Relaxed structures from a DFT study of these cases:
- phenol adsorbed on bare TiN(100)
- the reaction phenol → OPh* + H* (by O-H scission, with the H going to the surface's N) on bare TiN(100)
- the reaction phenol → C6H5O* + H* (by C-H scission, with the H going to the surface's N) on bare TiN(100)
- the reaction phenol → C6H5O* + H* (by C-H scission, on the surface's metal atoms) on bare TiN(100)

They can include metastable forms and reference structures, such as a clean host or a free molecule. Learned potentials proposed many of the starting structures, and made any amorphous part.

A slab (C6H6N52OTi52), relaxed in r2SCAN+rVV10 with the first 52 atoms held:
117
Lattice="10.77 0 0 0 10.77 0 0 0 27.5" pbc="T T F"
N 0 0 6
Ti 2.071 0.414 6
N 4.142 0.828 6
Ti 6.214 1.243 6
N 8.285 1.657 6
Ti 10.356 2.071 6
N 1.657 2.485 6
Ti 3.728 2.9 6
N 5.799 3.314 6
Ti 7.87 3.728 6
N 9.942 4.142 6
Ti 1.243 4.557 6
N 3.314 4.971 6
Ti 5.385 5.385 6
N 7.456 5.799 6
Ti 9.527 6.214 6
N 0.828 6.628 6
Ti 2.9 7.042 6
N 4.971 7.456 6
Ti 7.042 7.87 6
N 9.113 8.285 6
Ti 0.414 8.699 6
N 2.485 9.113 6
Ti 4.557 9.527 6
N 6.628 9.942 6
Ti 8.699 10.356 6
Ti 0 0 8.112
N 2.071 0.414 8.112
Ti 4.142 0.828 8.112
N 6.214 1.243 8.112
Ti 8.285 1.657 8.112
N 10.356 2.071 8.112
Ti 1.657 2.485 8.112
N 3.728 2.9 8.112
Ti 5.799 3.314 8.112
N 7.87 3.728 8.112
Ti 9.942 4.142 8.112
N 1.243 4.557 8.112
Ti 3.314 4.971 8.112
N 5.385 5.385 8.112
Ti 7.456 5.799 8.112
N 9.527 6.214 8.112
Ti 0.828 6.628 8.112
N 2.9 7.042 8.112
Ti 4.971 7.456 8.112
N 7.042 7.87 8.112
Ti 9.113 8.285 8.112
N 0.414 8.699 8.112
Ti 2.485 9.113 8.112
N 4.557 9.527 8.112
Ti 6.628 9.942 8.112
N 8.699 10.356 8.112
N 0.001 0 10.241
Ti 2.071 0.412 10.227
N 4.142 0.829 10.241
Ti 6.214 1.242 10.225
N 8.285 1.658 10.24
Ti 10.356 2.074 10.224
N 1.657 2.486 10.242
Ti 3.726 2.909 10.228
N 5.798 3.314 10.241
Ti 7.868 3.731 10.225
N 9.943 4.144 10.242
Ti 1.252 4.563 10.238
N 3.313 4.971 10.236
Ti 5.374 5.386 10.249
N 7.454 5.799 10.247
Ti 9.53 6.214 10.23
N 0.828 6.628 10.242
Ti 2.901 7.034 10.226
N 4.97 7.455 10.237
Ti 7.04 7.868 10.229
N 9.114 8.284 10.242
Ti 0.42 8.697 10.231
N 2.485 9.112 10.241
Ti 4.553 9.521 10.229
N 6.628 9.94 10.241
Ti 8.701 10.355 10.224
Ti 0.001 0 12.235
Ti 4.141 0.827 12.233
Ti 8.289 1.657 12.235
Ti 1.656 2.479 12.237
Ti 5.806 3.3 12.234
Ti 9.946 4.143 12.236
Ti 7.466 5.8 12.242
Ti 4.966 7.47 12.24
Ti 9.112 8.287 12.236
Ti 6.631 9.945 12.234
Ti 3.295 4.952 12.272
Ti 0.831 6.636 12.252
N 2.895 7.049 12.319
Ti 2.483 9.12 12.25
N 2.07 0.417 12.396
N 6.216 1.243 12.393
N 10.355 2.071 12.391
N 3.731 2.889 12.381
N 7.873 3.726 12.391
N 1.238 4.551 12.394
N 5.392 5.384 12.434
N 9.525 6.215 12.401
N 7.043 7.874 12.399
N 0.41 8.704 12.378
N 4.56 9.532 12.382
N 8.7 10.357 12.394
H 4.576 5.196 14.374
O 3.643 5.103 14.662
C 3.172 6.326 15.065
H 5.092 7.3 15.099
H 1.172 5.567 15.165
C 1.795 6.451 15.245
C 4.014 7.423 15.192
C 3.457 8.683 15.414
C 1.256 7.709 15.475
C 2.081 8.836 15.531
H 4.109 9.546 15.477
H 0.184 7.817 15.591
H 1.654 9.818 15.692

A slab (C6H6N52OTi52), relaxed in r2SCAN+rVV10 with the first 52 atoms held:
117
Lattice="10.77 0 0 0 10.77 0 0 0 27.5" pbc="T T F"
N 0 0 6
Ti 2.071 0.414 6
N 4.142 0.828 6
Ti 6.214 1.243 6
N 8.285 1.657 6
Ti 10.356 2.071 6
N 1.657 2.485 6
Ti 3.728 2.9 6
N 5.799 3.314 6
Ti 7.87 3.728 6
N 9.942 4.142 6
Ti 1.243 4.557 6
N 3.314 4.971 6
Ti 5.385 5.385 6
N 7.456 5.799 6
Ti 9.527 6.214 6
N 0.828 6.628 6
Ti 2.9 7.042 6
N 4.971 7.456 6
Ti 7.042 7.87 6
N 9.113 8.285 6
Ti 0.414 8.699 6
N 2.485 9.113 6
Ti 4.557 9.527 6
N 6.628 9.942 6
Ti 8.699 10.356 6
Ti 0 0 8.112
N 2.071 0.414 8.112
Ti 4.142 0.828 8.112
N 6.214 1.243 8.112
Ti 8.285 1.657 8.112
N 10.356 2.071 8.112
Ti 1.657 2.485 8.112
N 3.728 2.9 8.112
Ti 5.799 3.314 8.112
N 7.87 3.728 8.112
Ti 9.942 4.142 8.112
N 1.243 4.557 8.112
Ti 3.314 4.971 8.112
N 5.385 5.385 8.112
Ti 7.456 5.799 8.112
N 9.527 6.214 8.112
Ti 0.828 6.628 8.112
N 2.9 7.042 8.112
Ti 4.971 7.456 8.112
N 7.042 7.87 8.112
Ti 9.113 8.285 8.112
N 0.414 8.699 8.112
Ti 2.485 9.113 8.112
N 4.557 9.527 8.112
Ti 6.628 9.942 8.112
N 8.699 10.356 8.112
N 0 0 10.242
Ti 2.069 0.402 10.24
N 4.142 0.828 10.242
Ti 6.216 1.242 10.225
N 8.286 1.656 10.241
Ti 10.357 2.068 10.23
N 1.657 2.483 10.243
Ti 3.727 2.899 10.225
N 5.799 3.314 10.24
Ti 7.871 3.729 10.224
N 9.942 4.142 10.241
Ti 1.243 4.559 10.227
N 3.312 4.974 10.246
Ti 5.381 5.385 10.226
N 7.455 5.8 10.241
Ti 9.529 6.218 10.231
N 0.828 6.629 10.237
Ti 2.895 7.052 10.247
N 4.97 7.456 10.242
Ti 7.043 7.871 10.227
N 9.114 8.285 10.241
Ti 0.421 8.703 10.227
N 2.485 9.114 10.236
Ti 4.547 9.525 10.228
N 6.628 9.941 10.241
Ti 8.707 10.353 10.23
Ti 4.147 0.834 12.237
Ti 8.284 1.657 12.235
Ti 1.656 2.481 12.237
Ti 5.801 3.314 12.235
Ti 9.941 4.138 12.235
Ti 3.313 4.961 12.24
Ti 7.459 5.797 12.235
Ti 0.813 6.628 12.236
Ti 4.986 7.454 12.235
Ti 6.628 9.943 12.234
Ti 9.104 8.283 12.251
N 0.407 8.699 12.319
Ti 2.498 9.137 12.273
Ti 10.763 10.762 12.257
N 2.075 0.422 12.394
N 6.215 1.244 12.393
N 10.354 2.072 12.398
N 3.729 2.902 12.395
N 7.87 3.727 12.393
N 1.241 4.554 12.397
N 5.387 5.383 12.391
N 9.525 6.208 12.386
N 2.902 7.035 12.434
N 7.038 7.867 12.397
N 4.567 9.53 12.381
N 8.693 10.357 12.376
H 2.726 7.87 14.396
O 2.471 8.779 14.657
H 1.155 0.157 15.133
H 0.936 6.647 15.12
C 1.16 8.787 15.063
C 0.437 7.611 15.208
C 0.551 10.031 15.224
C 9.832 7.684 15.433
H 9.259 6.767 15.51
C 9.198 8.915 15.537
C 9.955 10.088 15.461
H 9.472 0.282 15.567
H 8.129 8.965 15.701

A slab (C6H6N52OTi52), relaxed in r2SCAN+rVV10 with the first 52 atoms held:
117
Lattice="10.77 0 0 0 10.77 0 0 0 27.5" pbc="T T F"
N 0 0 6
Ti 2.071 0.414 6
N 4.142 0.828 6
Ti 6.214 1.243 6
N 8.285 1.657 6
Ti 10.356 2.071 6
N 1.657 2.485 6
Ti 3.728 2.9 6
N 5.799 3.314 6
Ti 7.87 3.728 6
N 9.942 4.142 6
Ti 1.243 4.557 6
N 3.314 4.971 6
Ti 5.385 5.385 6
N 7.456 5.799 6
Ti 9.527 6.214 6
N 0.828 6.628 6
Ti 2.9 7.042 6
N 4.971 7.456 6
Ti 7.042 7.87 6
N 9.113 8.285 6
Ti 0.414 8.699 6
N 2.485 9.113 6
Ti 4.557 9.527 6
N 6.628 9.942 6
Ti 8.699 10.356 6
Ti 0 0 8.112
N 2.071 0.414 8.112
Ti 4.142 0.828 8.112
N 6.214 1.243 8.112
Ti 8.285 1.657 8.112
N 10.356 2.071 8.112
Ti 1.657 2.485 8.112
N 3.728 2.9 8.112
Ti 5.799 3.314 8.112
N 7.87 3.728 8.112
Ti 9.942 4.142 8.112
N 1.243 4.557 8.112
Ti 3.314 4.971 8.112
N 5.385 5.385 8.112
Ti 7.456 5.799 8.112
N 9.527 6.214 8.112
Ti 0.828 6.628 8.112
N 2.9 7.042 8.112
Ti 4.971 7.456 8.112
N 7.042 7.87 8.112
Ti 9.113 8.285 8.112
N 0.414 8.699 8.112
Ti 2.485 9.113 8.112
N 4.557 9.527 8.112
Ti 6.628 9.942 8.112
N 8.699 10.356 8.112
N 0 0.001 10.236
Ti 2.063 0.413 10.227
N 4.141 0.828 10.241
Ti 6.212 1.242 10.227
N 8.285 1.657 10.242
Ti 10.363 2.061 10.239
N 1.657 2.486 10.242
Ti 3.725 2.893 10.231
N 5.799 3.312 10.24
Ti 7.873 3.727 10.224
N 9.944 4.14 10.243
Ti 1.243 4.555 10.23
N 3.313 4.969 10.243
Ti 5.384 5.382 10.224
N 7.457 5.798 10.24
Ti 9.529 6.215 10.225
N 0.828 6.63 10.246
Ti 2.897 7.044 10.229
N 4.969 7.456 10.241
Ti 7.041 7.869 10.225
N 9.113 8.286 10.241
N 2.484 9.114 10.238
Ti 4.55 9.531 10.23
N 6.628 9.942 10.241
Ti 8.709 10.358 10.228
Ti 0.415 8.71 10.251
Ti 8.277 1.658 12.237
Ti 5.799 3.313 12.235
Ti 9.942 4.137 12.237
Ti 3.316 4.971 12.237
Ti 7.456 5.794 12.235
Ti 0.829 6.617 12.241
Ti 4.975 7.453 12.234
Ti 9.098 8.277 12.233
Ti 2.501 9.116 12.24
Ti 6.626 9.943 12.233
Ti 10.75 0.019 12.273
N 2.078 0.417 12.319
Ti 4.149 0.831 12.252
Ti 1.666 2.483 12.252
N 6.216 1.243 12.396
N 10.35 2.075 12.396
N 3.733 2.903 12.379
N 7.869 3.729 12.391
N 1.243 4.559 12.401
N 5.386 5.384 12.393
N 9.525 6.21 12.391
N 2.903 7.04 12.399
N 7.042 7.867 12.394
N 0.413 8.69 12.436
N 4.561 9.523 12.382
N 8.689 10.352 12.381
H 0.235 9.492 14.343
O 0.136 10.417 14.661
C 1.358 0.119 15.065
H 2.336 8.97 15.099
H 0.593 2.115 15.176
C 2.457 10.048 15.189
C 1.479 1.495 15.251
C 3.716 10.609 15.412
C 3.865 1.215 15.529
C 2.736 2.037 15.479
H 4.581 9.96 15.477
H 2.841 3.109 15.6
H 4.846 1.644 15.692

A slab (C6H6N52OTi52), relaxed in r2SCAN+rVV10 with the first 52 atoms held:
117
Lattice="10.77 0 0 0 10.77 0 0 0 27.5" pbc="T T F"
N 0 0 6
Ti 2.071 0.414 6
N 4.142 0.828 6
Ti 6.214 1.243 6
N 8.285 1.657 6
Ti 10.356 2.071 6
N 1.657 2.485 6
Ti 3.728 2.9 6
N 5.799 3.314 6
Ti 7.87 3.728 6
N 9.942 4.142 6
Ti 1.243 4.557 6
N 3.314 4.971 6
Ti 5.385 5.385 6
N 7.456 5.799 6
Ti 9.527 6.214 6
N 0.828 6.628 6
Ti 2.9 7.042 6
N 4.971 7.456 6
Ti 7.042 7.87 6
N 9.113 8.285 6
Ti 0.414 8.699 6
N 2.485 9.113 6
Ti 4.557 9.527 6
N 6.628 9.942 6
Ti 8.699 10.356 6
Ti 0 0 8.112
N 2.071 0.414 8.112
Ti 4.142 0.828 8.112
N 6.214 1.243 8.112
Ti 8.285 1.657 8.112
N 10.356 2.071 8.112
Ti 1.657 2.485 8.112
N 3.728 2.9 8.112
Ti 5.799 3.314 8.112
N 7.87 3.728 8.112
Ti 9.942 4.142 8.112
N 1.243 4.557 8.112
Ti 3.314 4.971 8.112
N 5.385 5.385 8.112
Ti 7.456 5.799 8.112
N 9.527 6.214 8.112
Ti 0.828 6.628 8.112
N 2.9 7.042 8.112
Ti 4.971 7.456 8.112
N 7.042 7.87 8.112
Ti 9.113 8.285 8.112
N 0.414 8.699 8.112
Ti 2.485 9.113 8.112
N 4.557 9.527 8.112
Ti 6.628 9.942 8.112
N 8.699 10.356 8.112
N 0 -0.001 10.241
Ti 2.072 0.415 10.225
N 4.144 0.828 10.241
Ti 6.216 1.242 10.228
N 8.285 1.655 10.247
Ti 10.354 2.069 10.225
N 1.656 2.486 10.24
Ti 3.729 2.902 10.225
N 5.8 3.315 10.243
Ti 7.87 3.731 10.231
N 9.94 4.144 10.243
Ti 1.24 4.557 10.224
N 3.314 4.972 10.24
Ti 5.388 5.391 10.232
N 7.455 5.799 10.243
Ti 9.52 6.223 10.239
N 0.828 6.628 10.242
Ti 2.901 7.043 10.227
N 4.972 7.456 10.241
Ti 7.05 7.87 10.227
N 9.113 8.284 10.237
Ti 0.405 8.697 10.228
N 2.485 9.113 10.241
Ti 4.562 9.524 10.229
N 6.629 9.941 10.237
Ti 8.699 10.345 10.249
Ti 0.013 0.006 12.233
Ti 4.139 0.831 12.235
Ti 8.284 1.667 12.241
Ti 1.657 2.49 12.235
Ti 5.797 3.313 12.237
Ti 9.941 4.147 12.237
Ti 3.314 4.972 12.234
Ti 0.836 6.627 12.237
Ti 2.487 9.112 12.234
Ti 6.613 9.939 12.237
Ti 7.447 5.802 12.256
Ti 4.964 7.455 12.25
N 7.036 7.867 12.319
Ti 9.133 8.267 12.273
N 2.071 0.417 12.393
N 6.21 1.244 12.398
N 10.358 2.074 12.391
N 3.727 2.901 12.393
N 7.87 3.725 12.402
N 1.244 4.556 12.391
N 5.38 5.381 12.377
N 9.534 6.209 12.394
N 2.897 7.041 12.396
N 0.425 8.703 12.38
N 4.553 9.531 12.385
N 8.699 10.364 12.434
H 8.854 9.542 14.38
O 8.972 8.609 14.659
H 8.59 6.124 15.147
C 7.765 8.098 15.066
H 6.729 9.985 15.114
C 7.686 6.716 15.236
C 6.643 8.904 15.206
C 5.403 8.304 15.431
C 6.448 6.135 15.471
C 5.296 6.923 15.542
H 4.519 8.927 15.503
H 6.377 5.059 15.583
H 4.329 6.464 15.705

A slab (C6H6N52OTi52), relaxed in r2SCAN+rVV10 with the first 52 atoms held:
117
Lattice="10.77 0 0 0 10.77 0 0 0 27.5" pbc="T T F"
N 0 0 6
Ti 2.071 0.414 6
N 4.142 0.828 6
Ti 6.214 1.243 6
N 8.285 1.657 6
Ti 10.356 2.071 6
N 1.657 2.485 6
Ti 3.728 2.9 6
N 5.799 3.314 6
Ti 7.87 3.728 6
N 9.942 4.142 6
Ti 1.243 4.557 6
N 3.314 4.971 6
Ti 5.385 5.385 6
N 7.456 5.799 6
Ti 9.527 6.214 6
N 0.828 6.628 6
Ti 2.9 7.042 6
N 4.971 7.456 6
Ti 7.042 7.87 6
N 9.113 8.285 6
Ti 0.414 8.699 6
N 2.485 9.113 6
Ti 4.557 9.527 6
N 6.628 9.942 6
Ti 8.699 10.356 6
Ti 0 0 8.112
N 2.071 0.414 8.112
Ti 4.142 0.828 8.112
N 6.214 1.243 8.112
Ti 8.285 1.657 8.112
N 10.356 2.071 8.112
Ti 1.657 2.485 8.112
N 3.728 2.9 8.112
Ti 5.799 3.314 8.112
N 7.87 3.728 8.112
Ti 9.942 4.142 8.112
N 1.243 4.557 8.112
Ti 3.314 4.971 8.112
N 5.385 5.385 8.112
Ti 7.456 5.799 8.112
N 9.527 6.214 8.112
Ti 0.828 6.628 8.112
N 2.9 7.042 8.112
Ti 4.971 7.456 8.112
N 7.042 7.87 8.112
Ti 9.113 8.285 8.112
N 0.414 8.699 8.112
Ti 2.485 9.113 8.112
N 4.557 9.527 8.112
Ti 6.628 9.942 8.112
N 8.699 10.356 8.112
N 0.001 0 10.244
Ti 2.094 0.395 10.241
Ti 6.201 1.214 10.24
N 8.282 1.654 10.244
Ti 10.361 2.068 10.227
N 1.662 2.482 10.244
Ti 3.733 2.89 10.236
N 5.799 3.31 10.244
Ti 7.867 3.723 10.226
N 9.943 4.142 10.239
Ti 1.25 4.561 10.228
N 3.316 4.976 10.247
Ti 5.38 5.395 10.23
N 7.452 5.803 10.243
Ti 9.524 6.215 10.225
N 0.832 6.632 10.243
Ti 2.911 7.073 10.241
Ti 7.019 7.893 10.233
N 9.113 8.286 10.243
Ti 0.432 8.706 10.225
N 2.487 9.116 10.246
Ti 4.558 9.528 10.211
Ti 8.68 10.351 10.225
N 4.142 0.828 10.254
N 4.972 7.458 10.253
N 6.625 9.939 10.253
Ti 0.009 -0.001 12.235
Ti 8.285 1.655 12.238
Ti 1.661 2.492 12.236
Ti 5.796 3.316 12.237
Ti 9.942 4.143 12.234
Ti 3.322 4.977 12.246
Ti 7.457 5.792 12.232
Ti 0.824 6.631 12.231
Ti 9.105 8.284 12.232
N 4.549 9.528 12.212
Ti 4.143 0.812 12.328
Ti 4.982 7.471 12.334
N 7.069 7.857 12.347
N 2.047 0.427 12.359
N 6.231 1.257 12.366
N 10.356 2.074 12.389
N 3.73 2.9 12.402
N 7.874 3.728 12.389
N 1.242 4.559 12.393
N 5.389 5.389 12.39
N 9.529 6.213 12.39
N 2.89 7.031 12.364
N 0.413 8.699 12.386
Ti 2.491 9.113 12.416
Ti 6.622 9.944 12.433
N 8.698 10.356 12.394
C 3.03 9.277 14.635
C 5.959 9.625 14.576
C 5.317 8.288 14.747
C 3.687 10.595 14.808
C 5.046 10.736 14.82
C 3.955 8.175 14.879
H 3.061 0.672 15.071
H 5.47 0.938 15.057
H 2.51 6.965 15.053
H 5.92 7.443 15.065
H 6.909 9.719 15.111
H 2.103 9.18 15.208
O 3.446 6.977 15.29

A slab (C6H6N52OTi52), relaxed in r2SCAN+rVV10 with the first 52 atoms held:
117
Lattice="10.77 0 0 0 10.77 0 0 0 27.5" pbc="T T F"
N 0 0 6
Ti 2.071 0.414 6
N 4.142 0.828 6
Ti 6.214 1.243 6
N 8.285 1.657 6
Ti 10.356 2.071 6
N 1.657 2.485 6
Ti 3.728 2.9 6
N 5.799 3.314 6
Ti 7.87 3.728 6
N 9.942 4.142 6
Ti 1.243 4.557 6
N 3.314 4.971 6
Ti 5.385 5.385 6
N 7.456 5.799 6
Ti 9.527 6.214 6
N 0.828 6.628 6
Ti 2.9 7.042 6
N 4.971 7.456 6
Ti 7.042 7.87 6
N 9.113 8.285 6
Ti 0.414 8.699 6
N 2.485 9.113 6
Ti 4.557 9.527 6
N 6.628 9.942 6
Ti 8.699 10.356 6
Ti 0 0 8.112
N 2.071 0.414 8.112
Ti 4.142 0.828 8.112
N 6.214 1.243 8.112
Ti 8.285 1.657 8.112
N 10.356 2.071 8.112
Ti 1.657 2.485 8.112
N 3.728 2.9 8.112
Ti 5.799 3.314 8.112
N 7.87 3.728 8.112
Ti 9.942 4.142 8.112
N 1.243 4.557 8.112
Ti 3.314 4.971 8.112
N 5.385 5.385 8.112
Ti 7.456 5.799 8.112
N 9.527 6.214 8.112
Ti 0.828 6.628 8.112
N 2.9 7.042 8.112
Ti 4.971 7.456 8.112
N 7.042 7.87 8.112
Ti 9.113 8.285 8.112
N 0.414 8.699 8.112
Ti 2.485 9.113 8.112
N 4.557 9.527 8.112
Ti 6.628 9.942 8.112
N 8.699 10.356 8.112
N 0 0.001 10.236
Ti 2.063 0.411 10.228
N 4.142 0.828 10.241
Ti 6.22 1.24 10.23
N 8.285 1.657 10.242
Ti 10.354 2.059 10.239
N 1.657 2.485 10.242
Ti 3.731 2.899 10.224
N 5.801 3.312 10.241
Ti 7.872 3.726 10.228
N 9.942 4.14 10.243
Ti 1.241 4.556 10.225
N 3.314 4.97 10.24
Ti 5.386 5.385 10.225
N 7.457 5.799 10.242
Ti 9.528 6.216 10.229
N 0.826 6.63 10.246
Ti 2.896 7.042 10.225
N 4.97 7.456 10.241
Ti 7.044 7.874 10.232
N 9.113 8.286 10.237
Ti 0.409 8.708 10.248
N 2.485 9.113 10.242
Ti 4.558 9.529 10.228
N 6.629 9.941 10.241
Ti 8.706 10.358 10.225
Ti 4.142 0.829 12.234
Ti 1.661 2.492 12.237
Ti 5.8 3.313 12.235
Ti 9.939 4.137 12.237
Ti 3.317 4.971 12.236
Ti 7.456 5.796 12.236
Ti 0.829 6.615 12.241
Ti 4.973 7.454 12.235
Ti 9.098 8.286 12.237
Ti 2.501 9.11 12.235
Ti 0.015 0.027 12.272
Ti 8.28 1.648 12.254
Ti 6.617 9.94 12.251
N 8.692 10.356 12.317
N 2.081 0.417 12.381
N 6.208 1.244 12.377
N 10.359 2.078 12.395
N 3.73 2.901 12.392
N 7.869 3.729 12.397
N 1.244 4.558 12.396
N 5.385 5.383 12.394
N 9.525 6.21 12.397
N 2.902 7.039 12.391
N 7.04 7.865 12.385
N 0.416 8.692 12.435
N 4.553 9.525 12.398
H 0.238 9.516 14.37
O 10.756 10.421 14.653
H 9.437 1.794 15.145
H 9.221 8.284 15.084
C 9.445 10.425 15.057
C 8.835 0.896 15.231
C 8.722 9.247 15.186
C 7.347 9.316 15.413
C 7.469 0.95 15.473
H 6.774 8.398 15.478
C 6.713 10.546 15.538
H 6.986 1.913 15.592
H 5.645 10.593 15.708

A slab (C6H6N52OTi52), relaxed in r2SCAN+rVV10 with the first 52 atoms held:
117
Lattice="10.77 0 0 0 10.77 0 0 0 27.5" pbc="T T F"
N 0 0 6
Ti 2.071 0.414 6
N 4.142 0.828 6
Ti 6.214 1.243 6
N 8.285 1.657 6
Ti 10.356 2.071 6
N 1.657 2.485 6
Ti 3.728 2.9 6
N 5.799 3.314 6
Ti 7.87 3.728 6
N 9.942 4.142 6
Ti 1.243 4.557 6
N 3.314 4.971 6
Ti 5.385 5.385 6
N 7.456 5.799 6
Ti 9.527 6.214 6
N 0.828 6.628 6
Ti 2.9 7.042 6
N 4.971 7.456 6
Ti 7.042 7.87 6
N 9.113 8.285 6
Ti 0.414 8.699 6
N 2.485 9.113 6
Ti 4.557 9.527 6
N 6.628 9.942 6
Ti 8.699 10.356 6
Ti 0 0 8.112
N 2.071 0.414 8.112
Ti 4.142 0.828 8.112
N 6.214 1.243 8.112
Ti 8.285 1.657 8.112
N 10.356 2.071 8.112
Ti 1.657 2.485 8.112
N 3.728 2.9 8.112
Ti 5.799 3.314 8.112
N 7.87 3.728 8.112
Ti 9.942 4.142 8.112
N 1.243 4.557 8.112
Ti 3.314 4.971 8.112
N 5.385 5.385 8.112
Ti 7.456 5.799 8.112
N 9.527 6.214 8.112
Ti 0.828 6.628 8.112
N 2.9 7.042 8.112
Ti 4.971 7.456 8.112
N 7.042 7.87 8.112
Ti 9.113 8.285 8.112
N 0.414 8.699 8.112
Ti 2.485 9.113 8.112
N 4.557 9.527 8.112
Ti 6.628 9.942 8.112
N 8.699 10.356 8.112
Ti 2.071 0.413 10.227
N 4.15 0.829 10.245
Ti 6.246 1.223 10.235
N 8.285 1.655 10.239
Ti 10.326 2.061 10.228
N 1.653 2.482 10.241
Ti 3.737 2.898 10.228
N 5.804 3.308 10.247
Ti 7.875 3.696 10.223
N 9.94 4.141 10.244
Ti 1.244 4.555 10.23
N 3.317 4.971 10.24
Ti 5.389 5.388 10.229
N 7.457 5.799 10.242
Ti 9.522 6.22 10.234
N 0.823 6.628 10.242
Ti 2.895 7.044 10.228
N 4.974 7.459 10.243
Ti 7.052 7.905 10.224
Ti 0.392 8.697 10.236
N 2.486 9.115 10.244
Ti 4.584 9.535 10.227
N 6.629 9.943 10.249
Ti 8.671 10.37 10.238
N 10.763 10.768 10.247
N 9.11 8.291 10.252
Ti 0 0.001 12.242
Ti 4.143 0.826 12.238
Ti 1.663 2.483 12.231
Ti 5.802 3.314 12.243
Ti 9.94 4.139 12.24
Ti 3.317 4.97 12.236
Ti 7.455 5.796 12.227
Ti 0.826 6.629 12.235
Ti 4.972 7.458 12.238
Ti 2.482 9.116 12.234
N 7.034 7.847 12.316
Ti 9.099 8.284 12.322
N 8.709 10.368 12.332
N 2.073 0.416 12.389
N 6.206 1.245 12.371
N 10.372 2.077 12.354
N 3.731 2.9 12.389
N 7.868 3.738 12.352
N 1.245 4.555 12.389
N 5.386 5.384 12.39
N 9.525 6.205 12.391
N 2.898 7.042 12.388
N 0.418 8.701 12.394
N 4.545 9.526 12.362
Ti 8.29 1.665 12.472
Ti 6.636 9.934 12.452
H 8.364 1.747 14.219
O 8.846 8.451 14.502
C 6.767 9.673 14.606
H 4.933 10.719 15.019
H 9.487 8.044 15.094
C 7.801 9.017 15.268
C 5.781 10.193 15.458
C 7.889 8.878 16.646
C 5.825 10.082 16.844
H 8.727 8.356 17.101
C 6.888 9.419 17.443
H 5.038 10.511 17.453
H 6.944 9.32 18.52

A slab (C6H6N52OTi52), relaxed in r2SCAN+rVV10 with the first 52 atoms held:
117
Lattice="10.77 0 0 0 10.77 0 0 0 27.5" pbc="T T F"
N 0 0 6
Ti 2.071 0.414 6
N 4.142 0.828 6
Ti 6.214 1.243 6
N 8.285 1.657 6
Ti 10.356 2.071 6
N 1.657 2.485 6
Ti 3.728 2.9 6
N 5.799 3.314 6
Ti 7.87 3.728 6
N 9.942 4.142 6
Ti 1.243 4.557 6
N 3.314 4.971 6
Ti 5.385 5.385 6
N 7.456 5.799 6
Ti 9.527 6.214 6
N 0.828 6.628 6
Ti 2.9 7.042 6
N 4.971 7.456 6
Ti 7.042 7.87 6
N 9.113 8.285 6
Ti 0.414 8.699 6
N 2.485 9.113 6
Ti 4.557 9.527 6
N 6.628 9.942 6
Ti 8.699 10.356 6
Ti 0 0 8.112
N 2.071 0.414 8.112
Ti 4.142 0.828 8.112
N 6.214 1.243 8.112
Ti 8.285 1.657 8.112
N 10.356 2.071 8.112
Ti 1.657 2.485 8.112
N 3.728 2.9 8.112
Ti 5.799 3.314 8.112
N 7.87 3.728 8.112
Ti 9.942 4.142 8.112
N 1.243 4.557 8.112
Ti 3.314 4.971 8.112
N 5.385 5.385 8.112
Ti 7.456 5.799 8.112
N 9.527 6.214 8.112
Ti 0.828 6.628 8.112
N 2.9 7.042 8.112
Ti 4.971 7.456 8.112
N 7.042 7.87 8.112
Ti 9.113 8.285 8.112
N 0.414 8.699 8.112
Ti 2.485 9.113 8.112
N 4.557 9.527 8.112
Ti 6.628 9.942 8.112
N 8.699 10.356 8.112
Ti 2.071 0.412 10.228
N 4.142 0.829 10.242
Ti 6.213 1.242 10.224
N 8.285 1.657 10.24
Ti 10.357 2.072 10.226
N 1.657 2.487 10.243
Ti 3.726 2.903 10.23
N 5.798 3.315 10.241
Ti 7.868 3.729 10.225
N 9.942 4.143 10.242
Ti 1.245 4.568 10.24
N 3.313 4.971 10.242
Ti 5.377 5.388 10.23
N 7.457 5.8 10.241
Ti 9.537 6.216 10.228
N 0.829 6.626 10.236
Ti 2.893 7.038 10.226
N 4.97 7.456 10.242
Ti 7.041 7.869 10.227
N 9.114 8.285 10.242
Ti 0.419 8.689 10.247
N 2.486 9.112 10.237
Ti 4.555 9.523 10.231
N 6.628 9.941 10.241
Ti 8.703 10.356 10.226
N 0.002 10.767 10.246
Ti 0 0.01 12.241
Ti 4.143 0.832 12.236
Ti 8.282 1.657 12.236
Ti 1.659 2.489 12.238
Ti 5.8 3.314 12.235
Ti 9.937 4.137 12.237
Ti 7.456 5.798 12.234
Ti 9.098 8.287 12.235
Ti 2.502 9.114 12.235
Ti 6.625 9.943 12.235
Ti 3.32 4.979 12.257
Ti 0.815 6.604 12.272
N 2.907 7.042 12.317
Ti 4.98 7.457 12.251
N 2.073 0.417 12.397
N 6.214 1.244 12.394
N 10.354 2.069 12.395
N 3.73 2.898 12.399
N 7.869 3.727 12.393
N 1.239 4.549 12.393
N 5.391 5.383 12.375
N 9.517 6.211 12.381
N 7.046 7.873 12.397
N 0.412 8.705 12.435
N 4.559 9.532 12.386
N 8.697 10.358 12.391
H 0.605 7.876 14.392
O 0.852 6.965 14.656
H 2.147 4.805 15.134
C 2.164 6.945 15.061
H 2.412 9.083 15.114
C 2.76 5.695 15.224
C 2.899 8.114 15.204
C 4.274 8.026 15.429
C 4.126 5.623 15.461
C 4.895 6.788 15.535
H 4.857 8.937 15.504
H 4.598 4.654 15.569
H 5.964 6.727 15.697
